Relaxed structures: Cs6OTe2

In Cs6OTe2, every Cs atom was replaced by Li, Na or K. Each began in the structure of Cs6OTe2, and the atoms and the lattice relaxed within its symmetry.

Cs6OTe2 (Fm-3m), relaxed in HSE06 (VASP):
{"group": "Fm-3m", "cell": {"a": 11.644}, "sites": [["Cs", "24e", 0, 0, 0.2395], ["O", "4a", 0, 0, 0], ["Te", "8c", 0.25, 0.25, 0.25]]}

Cs6OTe2 (Fm-3m), relaxed in PBEsol (VASP):
{"group": "Fm-3m", "cell": {"a": 11.374}, "sites": [["Cs", "24e", 0, 0, 0.2425], ["O", "4a", 0, 0, 0], ["Te", "8c", 0.25, 0.25, 0.25]]}

Cs6OTe2 (Fm-3m), relaxed in r2SCAN (VASP):
{"group": "Fm-3m", "cell": {"a": 11.589}, "sites": [["Cs", "24e", 0, 0, 0.2414], ["O", "4a", 0, 0, 0], ["Te", "8c", 0.25, 0.25, 0.25]]}

Cs6OTe2 (Fm-3m), relaxed in LAK (VASP):
{"group": "Fm-3m", "cell": {"a": 11.652}, "sites": [["Cs", "24e", 0, 0, 0.2427], ["O", "4a", 0, 0, 0], ["Te", "8c", 0.25, 0.25, 0.25]]}

Li6OTe2 (Fm-3m), relaxed in PBEsol (VASP):
{"group": "Fm-3m", "cell": {"a": 8.489}, "sites": [["Li", "24e", 0, 0, 0.2187], ["O", "4a", 0, 0, 0], ["Te", "8c", 0.25, 0.25, 0.25]]}

Li6OTe2 (Fm-3m), relaxed in r2SCAN (VASP):
{"group": "Fm-3m", "cell": {"a": 8.573}, "sites": [["Li", "24e", 0, 0, 0.2165], ["O", "4a", 0, 0, 0], ["Te", "8c", 0.25, 0.25, 0.25]]}

Na6OTe2 (Fm-3m), relaxed in PBEsol (VASP):
{"group": "Fm-3m", "cell": {"a": 9.594}, "sites": [["Na", "24e", 0, 0, 0.2286], ["O", "4a", 0, 0, 0], ["Te", "8c", 0.25, 0.25, 0.25]]}

Na6OTe2 (Fm-3m), relaxed in LAK (VASP):
{"group": "Fm-3m", "cell": {"a": 9.649}, "sites": [["Na", "24e", 0, 0, 0.2268], ["O", "4a", 0, 0, 0], ["Te", "8c", 0.25, 0.25, 0.25]]}

K6OTe2 (Fm-3m), relaxed in PBEsol (VASP):
{"group": "Fm-3m", "cell": {"a": 10.583}, "sites": [["K", "24e", 0, 0, 0.2343], ["O", "4a", 0, 0, 0], ["Te", "8c", 0.25, 0.25, 0.25]]}

K6OTe2 (Fm-3m), relaxed in LAK (VASP):
{"group": "Fm-3m", "cell": {"a": 10.697}, "sites": [["K", "24e", 0, 0, 0.2342], ["O", "4a", 0, 0, 0], ["Te", "8c", 0.25, 0.25, 0.25]]}
